Relaxed structures from a DFT study of interstitial O in amorphous In-Ga-Zn oxide (In:Ga:Zn = 3:1:2)

They can include metastable forms and reference structures, such as a clean host or a free molecule. Learned potentials proposed many of the starting structures, and made any amorphous part.

A periodic cell (Ga12In36O97Zn24), relaxed in r2SCAN:
169
Lattice="12.8884 0 0 0 12.8884 0 0 0 12.8884" pbc="T T T"
In 10.519 2.059 0.019
Zn 3.481 1.176 0.123
In 1.413 5.551 0.072
O 9.839 10.379 0.061
In 0.609 12.465 0.14
O 9.086 0.361 0.338
In 9.136 5.054 0.262
O 10.453 6.869 0.367
O 12.858 10.162 0.38
O 4.37 2.881 0.546
In 6.48 3.03 0.549
O 8.603 2.867 0.797
O 0.388 7.264 1.036
O 4.81 10.472 1.089
O 1.947 1.054 1.237
Zn 11.103 10.966 1.34
O 7.979 7.645 1.449
Ga 5.702 12.269 1.436
O 0.273 4.58 1.507
In 6.436 9.162 1.467
In 0.325 2.477 1.556
O 5.09 7.413 1.609
In 1.433 9.034 1.59
O 7.393 11.388 1.612
Zn 6.534 6.061 1.688
Ga 8.433 1.383 1.949
O 12.335 12.438 1.895
O 6.579 1.149 2.032
In 11.756 6.096 2.054
O 2.132 10.989 2.056
O 11.156 2.281 2.215
O 6.074 4.236 2.286
O 9.795 5.2 2.272
Zn 4.218 3.65 2.435
O 2.978 5.091 2.657
O 4.59 12.445 2.944
Zn 2.889 1.025 2.969
O 2.824 8.502 3.126
In 3.955 10.391 3.13
O 9.209 0.348 3.237
O 10.485 10.868 3.17
In 9.034 7.025 3.285
O 11.04 7.595 3.325
Zn 11.128 0.557 3.361
O 6.024 9.743 3.419
O 1.153 2.506 3.452
In 8.441 11.108 3.462
In 0.723 11.722 3.484
O 8.339 2.939 3.582
In 3.828 6.695 3.637
O 0.217 9.667 3.614
O 7.096 6.376 3.724
O 4.147 2.257 3.841
In 10.298 3.737 3.789
In 1.294 4.613 3.816
O 12.118 4.954 3.982
In 5.736 0.846 4.078
In 6.902 4.243 4.294
O 8.722 9.045 4.255
O 2.209 0.005 4.458
In 11.081 9.403 4.485
O 1.778 6.566 4.72
O 12.393 0.073 4.808
In 6.702 8.373 4.778
O 7.379 12.296 4.816
Zn 8.492 1.365 4.869
O 5.014 4.757 5.001
In 1.534 8.764 4.987
O 9.741 5.659 5.073
Zn 11.548 6.432 5.096
O 10.253 2.1 5.232
O 3.491 10.233 5.208
O 4.755 7.487 5.349
In 0.97 1.759 5.384
O 6.676 2.041 5.547
Zn 3.789 3.378 5.623
O 1.913 3.852 5.724
O 12.056 8.068 5.896
In 2.953 11.974 6.242
O 1.085 10.582 6.285
O 5.172 12.688 6.341
O 7.234 7.242 6.424
O 6.397 9.795 6.427
Ga 6.691 11.58 6.393
Zn 4.197 8.968 6.518
O 10.856 10.512 6.51
Zn 8.811 6.155 6.64
O 12.525 2.787 6.731
O 7.442 4.605 6.676
In 5.634 5.86 6.739
In 2.096 6 6.711
In 12.553 12.033 6.805
Ga 10.819 2.162 6.948
O 2.241 8.148 6.92
O 1.456 0.514 7.003
Ga 5.652 1.511 7.024
O 3.957 2.126 7.135
Zn 10.979 8.665 7.429
O 3.827 5.251 7.507
Zn 9.729 11.716 7.515
O 11.06 0.447 7.684
O 7.857 12.054 7.735
O 0.447 5.483 7.853
O 9.678 3.077 8.039
O 9.353 7.653 8.021
In 7.074 8.512 8.042
Ga 7.899 3.562 8.105
Ga 0.407 3.672 8.129
In 1.034 9.427 8.091
O 4.708 9.067 8.415
O 3.198 11.859 8.379
O 6.587 2.258 8.46
In 2.731 1.191 8.647
O 6.157 6.639 8.815
O 12.84 11.181 8.834
O 12.285 8.446 8.934
O 1.998 3.265 9.078
Zn 3.248 4.789 9.309
Zn 12.658 6.495 9.319
Ga 3.814 10.416 9.318
Zn 4.464 7.382 9.435
O 12.168 3.13 9.542
O 10.052 11.54 9.509
Zn 8.087 11.345 9.599
O 8.09 4.385 9.746
O 7.56 9.519 9.688
In 11.457 0.405 9.812
O 0.951 0.802 9.845
O 10.876 5.84 9.752
O 2.806 6.634 9.756
Ga 9.652 7.185 9.797
O 2.174 9.673 9.851
O 4.405 1.155 10.054
Ga 5.641 2.523 10.079
In 10.218 3.841 10.052
Zn 1.278 11.747 10.235
O 4.924 4.225 10.405
In 11.492 10.273 10.364
In 6.693 5.734 10.711
O 10.032 1.664 10.76
O 4.787 10.737 10.836
In 0.757 2.578 10.906
Zn 2.051 7.995 10.93
O 10.441 8.525 10.903
Zn 6.183 9.335 11.018
Zn 5.444 12.611 11.014
O 8.406 6.894 11.123
O 0.585 6.575 11.184
O 7.466 12.204 11.236
Zn 8.292 1.091 11.382
O 5.356 7.567 11.381
O 12.172 12.057 11.35
O 6.733 2.179 11.498
O 2.268 12.001 11.893
Zn 3.824 4.102 12.047
O 12.869 9.482 11.956
O 1.908 3.652 12.144
O 10.598 4.04 12.129
In 11.97 7.571 12.109
O 7.329 9.703 12.515
Zn 3.534 10.71 12.536
O 12.588 1.672 12.583
In 8.985 8.391 12.575
O 3.407 5.848 12.721
O 2.82 8.702 12.687
O 4.95 0.042 12.821
O 7.05 5.095 12.764
Ga 8.326 11.457 12.822
Ga 4.213 7.449 12.856

A periodic cell (Ga12In36O97Zn24), relaxed in HSE06:
169
Lattice="12.8884 0 0 0 12.8884 0 0 0 12.8884" pbc="T T T"
In 10.554 2.07 0.032
O 9.819 10.34 0.05
Zn 3.506 1.214 0.136
O 3.372 5.802 0.096
In 0.595 12.499 0.132
O 9.145 0.286 0.31
In 9.17 5.046 0.272
O 10.446 6.872 0.337
O 12.845 10.182 0.356
O 4.409 2.891 0.546
In 6.525 3.034 0.58
O 8.634 2.787 0.841
O 0.378 7.291 0.991
O 4.8 10.459 1.098
O 1.961 1.094 1.254
Zn 11.077 10.983 1.317
O 0.299 4.601 1.443
O 7.969 7.649 1.44
In 6.401 9.126 1.448
Ga 5.681 12.236 1.423
In 1.423 9.063 1.549
In 0.347 2.509 1.588
O 7.392 11.407 1.591
Zn 6.533 6.071 1.675
O 5.054 7.402 1.651
Ga 8.431 1.202 1.838
O 12.326 12.445 1.88
O 6.582 1.126 2.01
In 11.788 6.114 2.026
O 2.122 11.004 2.055
O 11.191 2.291 2.211
O 6.083 4.246 2.295
O 9.836 5.224 2.253
Zn 4.242 3.632 2.433
O 3.045 5.044 2.842
O 4.593 12.437 2.942
Zn 2.943 0.942 2.963
O 2.754 8.549 3.111
In 3.94 10.391 3.129
O 10.425 10.888 3.141
O 9.166 0.395 3.288
In 9.047 7.04 3.265
O 11.044 7.624 3.273
Zn 11.106 0.588 3.37
O 6 9.694 3.393
O 1.129 2.55 3.506
In 3.789 6.795 3.541
In 8.395 11.068 3.454
In 0.708 11.736 3.46
O 0.182 9.712 3.61
O 8.366 3.1 3.682
O 7.113 6.4 3.709
O 4.188 2.203 3.826
In 10.324 3.788 3.782
In 1.306 4.631 3.872
O 12.138 4.988 3.943
In 5.792 0.807 4.068
O 8.708 9.032 4.243
In 6.904 4.327 4.289
In 11.055 9.433 4.44
O 2.187 12.883 4.456
O 1.706 6.616 4.701
O 12.386 0.069 4.802
In 6.681 8.345 4.768
O 7.266 12.179 4.753
Zn 8.527 1.515 4.855
Zn 11.558 6.484 5.042
In 1.456 8.778 4.986
O 9.759 5.729 5.058
O 10.329 2.145 5.222
O 5.108 4.622 5.197
O 3.473 10.24 5.193
O 4.734 7.439 5.278
In 0.938 1.718 5.374
Zn 3.798 3.248 5.548
O 6.726 1.925 5.579
O 1.991 3.929 5.768
O 12.037 8.126 5.849
In 2.943 11.957 6.246
O 1.073 10.594 6.289
O 7.201 7.223 6.418
O 6.367 9.751 6.42
Ga 6.652 11.536 6.373
O 5.149 12.652 6.405
Zn 4.163 8.916 6.457
O 10.844 10.554 6.474
In 2.122 6.005 6.649
Zn 8.817 6.17 6.641
O 12.568 2.803 6.735
O 7.513 4.618 6.775
In 5.682 5.803 6.803
In 12.544 12.031 6.798
O 2.195 8.16 6.902
O 1.473 0.515 6.989
Ga 10.854 2.19 6.952
Ga 5.688 1.467 7.057
O 4.007 2.127 7.16
Zn 10.951 8.709 7.387
Zn 9.717 11.747 7.493
O 11.081 0.465 7.68
O 3.835 5.65 7.713
O 7.838 12.019 7.695
O 0.535 5.505 7.885
O 9.334 7.698 8.005
In 7.048 8.494 8.032
O 9.704 3.047 8.072
Ga 0.449 3.695 8.129
In 1.01 9.44 8.076
Ga 7.928 3.544 8.174
O 4.648 9.008 8.374
O 3.163 11.824 8.387
O 6.609 2.24 8.494
In 2.76 1.183 8.634
O 12.822 11.187 8.829
O 6.202 6.642 8.852
O 12.254 8.47 8.884
O 2.034 3.246 9.041
Zn 4.367 7.251 9.207
Zn 12.596 6.518 9.274
Ga 3.799 10.367 9.296
Zn 3.216 4.766 9.384
O 12.204 3.191 9.549
O 10.036 11.545 9.489
Zn 8.063 11.327 9.568
O 10.829 5.844 9.679
O 7.493 9.521 9.666
In 11.425 0.39 9.802
O 0.973 0.814 9.823
O 8.104 4.344 9.822
Ga 9.64 7.213 9.771
O 2.153 9.635 9.821
O 4.431 1.137 10.042
Ga 5.664 2.507 10.118
In 10.241 3.851 10.061
O 2.965 6.528 10.172
Zn 1.272 11.765 10.217
In 11.479 10.29 10.344
O 4.956 4.206 10.442
In 6.696 5.751 10.742
O 10.062 1.664 10.784
O 4.768 10.695 10.813
In 0.766 2.56 10.888
Zn 2.04 8.026 10.95
O 10.439 8.544 10.879
Zn 6.149 9.255 11.016
Zn 5.435 12.575 11.009
O 0.519 6.631 11.142
O 8.408 6.917 11.099
O 7.471 12.194 11.222
O 12.156 12.079 11.333
Zn 8.312 1.077 11.38
O 6.739 2.142 11.546
O 5.446 7.498 11.528
O 2.223 11.977 11.896
O 1.935 3.71 12.015
O 12.84 9.523 11.96
O 10.598 4.033 12.132
Zn 3.854 4.172 12.091
In 11.947 7.627 12.113
O 7.306 9.688 12.515
Zn 3.535 10.718 12.524
O 12.623 1.7 12.599
In 8.96 8.372 12.563
O 2.824 8.696 12.705
O 7.111 5.075 12.79
In 1.363 5.564 12.833
Ga 8.302 11.399 12.787
O 4.899 12.877 12.815
Ga 4.184 7.399 12.861

A periodic cell (Ga12In36O97Zn24, charge -1, net moment 1 μB), relaxed in r2SCAN:
169
Lattice="12.8884 0 0 0 12.8884 0 0 0 12.8884" pbc="T T T"
In 10.513 2.057 0.016
In 9.189 5.162 0.105
In 1.331 5.595 0.055
O 3.367 5.803 0.061
In 0.511 12.318 0.081
Zn 3.501 1.249 0.178
O 9.792 10.382 0.23
O 9.064 0.341 0.326
In 6.493 3.037 0.549
O 10.619 7.021 0.461
O 12.803 9.895 0.493
O 4.357 2.946 0.566
O 8.604 2.844 0.715
O 4.806 10.443 1.14
O 1.952 1.025 1.237
O 0.481 7.201 1.28
Zn 11.252 10.747 1.407
Ga 5.666 12.241 1.444
O 5.11 7.44 1.507
O 7.998 7.6 1.464
In 6.45 9.154 1.502
In 0.344 2.419 1.559
O 0.346 4.543 1.572
Zn 6.548 6.063 1.555
O 7.357 11.358 1.633
In 1.495 9.014 1.71
Ga 8.408 1.365 1.936
O 12.391 12.386 1.891
O 6.539 1.105 1.951
O 9.773 5.178 2.109
In 11.72 6.08 2.135
O 11.165 2.219 2.157
O 2.21 10.937 2.157
O 6.113 4.261 2.288
Zn 4.225 3.72 2.449
Zn 2.924 1.002 2.962
O 3.139 5.2 2.994
O 4.605 12.438 2.987
O 9.232 0.259 3.182
In 4.005 10.367 3.219
O 10.531 10.807 3.167
Zn 11.136 0.436 3.253
In 8.911 6.929 3.289
O 2.922 8.383 3.277
O 1.219 2.551 3.45
O 8.273 2.681 3.429
In 8.492 11.093 3.439
O 6.018 9.681 3.469
In 0.753 11.688 3.516
In 10.197 3.643 3.637
O 6.69 6.609 3.619
In 4.392 6.749 3.556
O 10.953 7.424 3.63
O 0.211 9.621 3.604
O 4.189 2.263 3.806
In 1.266 4.664 3.768
O 11.977 4.832 3.965
In 5.788 0.864 4.05
O 8.727 9.019 4.215
In 7.006 4.194 4.257
O 2.231 0.017 4.457
O 8.883 5.173 4.563
In 11.007 9.402 4.586
O 12.431 0.174 4.716
O 7.391 12.26 4.81
Zn 8.53 1.243 4.868
O 1.072 6.535 4.874
In 6.773 8.422 4.917
In 1.53 8.709 4.948
O 5.188 4.676 5.128
Zn 11.947 6.43 5.188
O 10.179 2.159 5.263
O 3.612 10.255 5.291
In 0.974 1.797 5.362
Zn 3.846 3.338 5.544
O 4.842 7.458 5.523
O 6.718 2.01 5.556
O 2.001 3.941 5.705
O 12.151 8.336 6.045
O 1.11 10.631 6.162
O 10.763 10.887 6.189
In 2.959 11.986 6.241
Zn 8.912 5.758 6.425
O 7.523 7.169 6.446
Ga 6.687 11.581 6.412
O 5.173 12.684 6.365
Zn 4.17 8.933 6.587
O 6.551 9.778 6.556
O 12.547 2.875 6.718
In 2.109 5.953 6.658
O 10.749 6.087 6.696
In 12.496 12.07 6.672
In 5.752 5.856 6.802
Ga 10.834 2.225 6.946
O 7.451 4.533 6.882
O 2.23 8.11 6.862
O 1.447 0.549 6.975
Ga 5.682 1.509 7.031
O 3.988 2.149 7.14
Zn 9.663 11.843 7.385
Zn 11.037 7.811 7.512
O 3.869 5.527 7.648
O 11.092 0.523 7.682
O 7.812 12.211 7.725
In 0.925 9.39 7.915
O 9.695 3.071 8.107
O 0.653 5.494 8.088
In 7.341 8.444 8.098
Ga 0.43 3.68 8.169
Ga 7.907 3.493 8.279
O 3.154 11.858 8.389
O 6.569 2.203 8.536
O 9.44 8.118 8.517
O 4.58 9.039 8.46
In 2.72 1.152 8.631
O 12.764 11.133 8.633
O 6.257 6.68 8.854
O 12.318 8.353 8.948
O 2.027 3.186 9.084
Zn 3.204 4.758 9.32
Zn 4.443 7.299 9.332
Ga 3.727 10.399 9.339
O 9.967 11.576 9.389
O 12.214 3.139 9.574
Zn 12.763 6.45 9.566
Zn 8 11.423 9.55
O 10.927 5.82 9.733
O 7.366 9.652 9.688
In 11.441 0.329 9.802
O 0.876 0.717 9.834
O 2.024 9.674 9.772
O 8.112 4.322 9.915
In 11.349 10.149 9.93
O 4.331 1.134 10.103
Ga 5.574 2.493 10.119
In 10.277 3.823 10.066
O 2.891 6.544 10.059
Ga 9.828 7.208 10.058
Zn 1.185 11.637 10.176
O 4.909 4.214 10.424
In 6.715 5.762 10.736
O 10.049 1.616 10.777
In 0.772 2.482 10.918
Zn 2.077 8.063 10.9
O 4.695 10.721 10.865
Zn 5.412 12.591 11.042
O 10.632 8.601 11.107
Zn 6.107 9.33 11.06
O 12.174 11.743 11.199
O 8.561 6.805 11.339
O 7.429 12.199 11.263
Zn 8.275 1.094 11.42
O 0.507 6.878 11.385
O 5.38 7.511 11.394
O 6.649 2.092 11.537
O 2.155 11.865 11.875
Zn 3.783 4.166 12.048
O 1.849 3.727 12.067
O 10.673 4.04 12.126
In 12.172 8.115 12.53
O 7.328 9.659 12.529
O 12.582 1.552 12.566
Zn 3.524 10.75 12.605
O 7.044 5.075 12.742
In 9.059 8.438 12.709
O 2.797 8.701 12.692
Ga 4.162 7.416 12.799
O 4.807 12.831 12.838
Ga 8.309 11.453 12.853

A periodic cell (Ga12In36O96Zn24), relaxed in r2SCAN:
168
Lattice="12.8884 0 0 0 12.8884 0 0 0 12.8884" pbc="T T T"
Ga 4.147 7.398 0.014
Ga 8.3 11.465 0.002
In 0.472 12.282 0.034
In 1.339 5.583 0.067
O 3.381 5.775 0.145
Zn 3.52 1.266 0.178
In 9.196 5.134 0.202
O 9.061 0.358 0.346
O 9.741 10.353 0.364
O 12.768 9.876 0.482
O 4.382 2.962 0.58
In 6.5 3.035 0.577
O 10.538 7.05 0.578
O 8.629 2.876 0.783
O 1.982 1.031 1.233
O 4.785 10.454 1.162
O 0.478 7.194 1.285
Zn 6.485 6.041 1.442
Ga 5.658 12.283 1.448
In 0.372 2.385 1.527
O 7.859 7.539 1.504
In 6.401 9.172 1.512
Zn 11.266 10.712 1.466
O 0.314 4.513 1.557
O 5.066 7.39 1.713
In 1.443 9.054 1.712
O 7.333 11.412 1.667
Ga 8.407 1.379 1.935
O 12.424 12.367 1.877
O 6.544 1.176 1.997
O 11.201 2.139 2.115
In 11.775 6.057 2.164
O 2.23 10.95 2.153
O 6.09 4.37 2.33
O 9.802 5.179 2.253
Zn 4.208 3.753 2.431
O 3.019 5.163 2.942
Zn 2.922 1.053 2.966
O 4.598 12.459 2.975
In 9.103 7.129 3.137
O 9.215 0.347 3.219
O 10.536 10.934 3.231
Zn 11.13 0.278 3.253
In 3.998 10.39 3.252
O 2.787 8.456 3.353
O 1.189 2.516 3.456
O 8.339 2.825 3.495
In 10.341 3.481 3.545
O 6.035 9.636 3.482
In 8.484 11.17 3.451
In 0.81 11.73 3.519
In 4.073 6.78 3.583
O 11.081 7.506 3.612
O 0.146 9.703 3.551
O 4.204 2.306 3.806
In 1.206 4.603 3.795
O 11.944 4.783 3.975
In 5.737 0.83 4.122
O 8.758 9.08 4.167
In 6.913 4.107 4.32
O 7.837 6.038 4.322
O 2.268 0.061 4.475
O 12.447 0.17 4.725
In 11.038 9.496 4.655
O 7.395 12.328 4.837
Zn 8.525 1.311 4.897
O 1.032 6.491 4.859
In 6.856 8.548 5.012
In 1.291 8.668 4.956
O 5.082 4.791 5.079
Zn 11.899 6.409 5.203
O 10.191 2.193 5.292
O 3.852 10.398 5.327
In 0.972 1.784 5.386
O 4.933 7.511 5.35
O 6.689 2.103 5.518
Zn 3.823 3.358 5.522
O 1.986 3.949 5.719
Zn 8.759 5.959 6.146
O 12.234 8.44 6.085
O 1.173 10.657 6.125
O 10.738 10.963 6.21
In 2.972 12.003 6.264
O 5.201 12.807 6.358
O 10.548 6.149 6.499
Zn 4.104 8.914 6.491
Ga 6.703 11.688 6.471
O 7.389 7.293 6.58
O 6.706 9.896 6.613
O 12.564 2.891 6.736
O 7.45 4.557 6.696
In 2.057 5.943 6.656
In 12.515 12.076 6.684
In 5.737 5.907 6.772
O 2.24 8.104 6.793
O 1.466 0.557 7
Ga 5.684 1.621 7.047
Ga 10.849 2.258 6.976
O 3.985 2.244 7.158
Zn 9.65 11.926 7.407
Zn 10.977 7.737 7.492
O 11.12 0.55 7.702
O 3.855 5.674 7.675
O 7.812 12.352 7.781
In 0.869 9.35 7.863
O 9.687 3.082 8.118
O 0.649 5.508 8.121
Ga 7.933 3.629 8.19
Ga 0.424 3.691 8.2
In 7.297 8.521 8.221
O 4.592 9.033 8.366
O 3.194 11.873 8.404
O 6.588 2.343 8.503
In 2.746 1.167 8.648
O 9.42 8.213 8.578
O 12.77 11.108 8.611
O 6.209 6.702 8.911
O 12.289 8.332 8.953
O 2.034 3.204 9.1
Zn 4.338 7.271 9.145
Zn 3.213 4.765 9.341
Ga 3.732 10.367 9.304
O 9.96 11.585 9.395
O 12.207 3.16 9.602
Zn 12.733 6.465 9.59
Zn 7.995 11.474 9.57
O 2.034 9.625 9.718
In 11.443 0.321 9.813
O 0.902 0.711 9.842
O 8.113 4.432 9.835
O 10.907 5.84 9.758
O 7.297 9.738 9.783
In 11.312 10.107 9.876
O 4.401 1.145 10.073
Ga 5.625 2.528 10.118
In 10.252 3.85 10.07
Ga 9.796 7.222 10.066
Zn 1.189 11.609 10.141
O 2.962 6.532 10.169
O 4.907 4.226 10.436
O 10.047 1.62 10.781
In 6.694 5.794 10.759
In 0.781 2.479 10.919
Zn 2.084 8.068 10.919
O 4.652 10.695 10.867
Zn 5.391 12.558 11.02
Zn 6.054 9.316 11.136
O 10.611 8.606 11.151
O 12.161 11.711 11.169
O 7.42 12.212 11.306
Zn 8.274 1.088 11.401
O 8.549 6.819 11.375
O 0.508 6.876 11.41
O 6.705 2.159 11.538
O 5.487 7.508 11.652
O 2.133 11.821 11.863
Zn 3.79 4.175 12.05
O 1.862 3.708 12.093
O 10.65 4.046 12.147
O 12.585 1.528 12.543
In 12.127 8.08 12.549
O 7.311 9.688 12.585
Zn 3.499 10.733 12.619
O 7.068 5.035 12.739
In 9.005 8.442 12.706
O 2.795 8.682 12.747
O 4.833 12.859 12.828
In 10.518 2.042 12.883

A periodic cell (Ga12In36O97Zn24, charge -1, net moment 1 μB), relaxed in HSE06:
169
Lattice="12.8884 0 0 0 12.8884 0 0 0 12.8884" pbc="T T T"
In 10.516 2.065 0.034
In 1.323 5.588 0.03
In 9.204 5.189 0.092
O 3.348 5.803 0.085
In 0.508 12.373 0.077
Zn 3.506 1.256 0.203
O 9.776 10.372 0.219
O 9.074 0.329 0.382
O 10.598 7.013 0.434
In 6.508 3.043 0.525
O 12.771 9.853 0.49
O 4.376 2.951 0.562
O 8.606 2.824 0.731
O 4.797 10.463 1.136
O 1.955 1.056 1.271
O 0.472 7.19 1.257
O 7.991 7.615 1.441
Zn 11.243 10.748 1.387
Zn 6.546 6.083 1.498
O 5.1 7.437 1.476
In 6.427 9.159 1.485
Ga 5.659 12.235 1.451
In 0.341 2.431 1.599
O 0.363 4.541 1.556
In 1.459 9.019 1.699
O 7.346 11.336 1.654
O 12.387 12.385 1.877
O 6.555 1.098 1.975
Ga 8.411 1.381 1.969
O 9.788 5.184 2.091
In 11.732 6.074 2.11
O 2.186 10.934 2.14
O 11.16 2.216 2.173
O 6.118 4.279 2.225
Zn 4.25 3.724 2.461
Zn 2.949 0.977 2.989
O 3.185 5.208 3.042
O 4.601 12.438 2.99
In 8.933 6.969 3.243
In 3.968 10.382 3.208
O 10.51 10.851 3.156
O 9.184 0.316 3.295
Zn 11.113 0.419 3.267
O 2.864 8.41 3.252
O 8.269 2.764 3.446
O 5.877 9.507 3.439
O 1.2 2.578 3.487
In 4.352 6.851 3.488
In 8.488 11.122 3.453
In 0.751 11.706 3.496
In 10.217 3.682 3.636
O 6.719 6.573 3.585
O 10.957 7.461 3.552
O 0.206 9.657 3.623
O 4.219 2.245 3.803
In 1.304 4.68 3.792
O 12.002 4.859 3.937
In 5.824 0.853 4.03
In 7.034 4.35 4.144
O 8.698 9.032 4.177
In 11.01 9.43 4.549
O 2.22 12.885 4.468
O 8.935 5.24 4.552
O 12.433 0.168 4.721
O 7.218 12.108 4.746
Zn 8.536 1.397 4.913
O 1.117 6.552 4.87
In 6.772 8.387 4.9
In 1.52 8.735 4.959
Zn 11.972 6.465 5.119
O 5.287 4.576 5.182
O 10.218 2.24 5.281
O 3.563 10.248 5.275
In 0.968 1.784 5.368
Zn 3.88 3.303 5.55
O 4.827 7.408 5.481
O 6.748 1.836 5.619
O 2.047 3.965 5.714
O 12.068 8.301 5.977
O 1.099 10.625 6.205
O 10.776 10.886 6.178
In 2.941 11.966 6.268
Zn 8.892 5.755 6.427
O 7.503 7.154 6.433
Ga 6.648 11.517 6.41
Zn 4.188 8.914 6.545
O 6.497 9.71 6.544
O 5.129 12.586 6.531
In 2.128 5.97 6.65
O 12.578 2.874 6.738
O 10.765 6.107 6.701
In 12.496 12.06 6.676
In 5.769 5.816 6.794
O 7.485 4.53 6.937
O 2.206 8.123 6.86
O 1.458 0.552 6.971
Ga 10.865 2.234 6.967
Ga 5.691 1.417 7.086
O 4.019 2.119 7.151
Zn 9.677 11.821 7.39
Zn 11.018 7.935 7.505
O 11.107 0.525 7.686
O 3.884 5.593 7.666
O 7.818 12.13 7.692
In 0.964 9.417 7.957
O 9.717 3.056 8.134
O 0.679 5.503 8.079
In 7.318 8.425 8.089
Ga 0.462 3.694 8.176
Ga 7.922 3.469 8.308
O 4.53 9.036 8.441
O 3.056 11.841 8.44
O 9.402 8.098 8.488
In 2.727 1.161 8.627
O 6.592 2.176 8.558
O 12.768 11.152 8.654
O 6.26 6.672 8.848
O 12.331 8.387 8.941
O 2.046 3.181 9.073
Zn 3.222 4.754 9.32
Zn 4.422 7.274 9.267
Ga 3.718 10.391 9.348
O 9.987 11.561 9.393
Zn 12.742 6.462 9.535
O 12.235 3.206 9.588
Zn 8.015 11.395 9.55
O 10.908 5.833 9.707
O 7.323 9.647 9.658
In 11.439 0.317 9.802
O 0.857 0.754 9.838
O 2.022 9.666 9.805
O 8.129 4.313 9.932
Ga 9.823 7.227 10.035
In 11.388 10.172 9.966
O 4.353 1.118 10.079
Ga 5.587 2.481 10.127
In 10.288 3.835 10.073
O 2.919 6.526 10.105
Zn 1.218 11.682 10.166
O 4.922 4.198 10.429
In 6.73 5.767 10.72
O 10.08 1.602 10.806
In 0.756 2.501 10.922
Zn 2.07 8.045 10.903
O 4.685 10.716 10.868
O 10.636 8.611 11.088
Zn 6.101 9.316 11.054
Zn 5.414 12.578 11.056
O 12.18 11.769 11.216
O 8.561 6.831 11.315
O 7.454 12.191 11.271
O 0.49 6.87 11.374
O 5.395 7.494 11.404
Zn 8.294 1.081 11.451
O 6.668 2.089 11.54
O 2.144 11.893 11.897
O 1.854 3.749 12.021
O 10.652 4.035 12.126
Zn 3.789 4.177 12.058
In 12.155 8.089 12.517
O 7.316 9.662 12.532
O 12.592 1.588 12.595
Zn 3.501 10.732 12.599
O 7.084 5.075 12.714
In 9.043 8.445 12.686
O 2.793 8.695 12.693
Ga 4.147 7.402 12.769
O 4.832 12.863 12.85
Ga 8.3 11.449 12.87
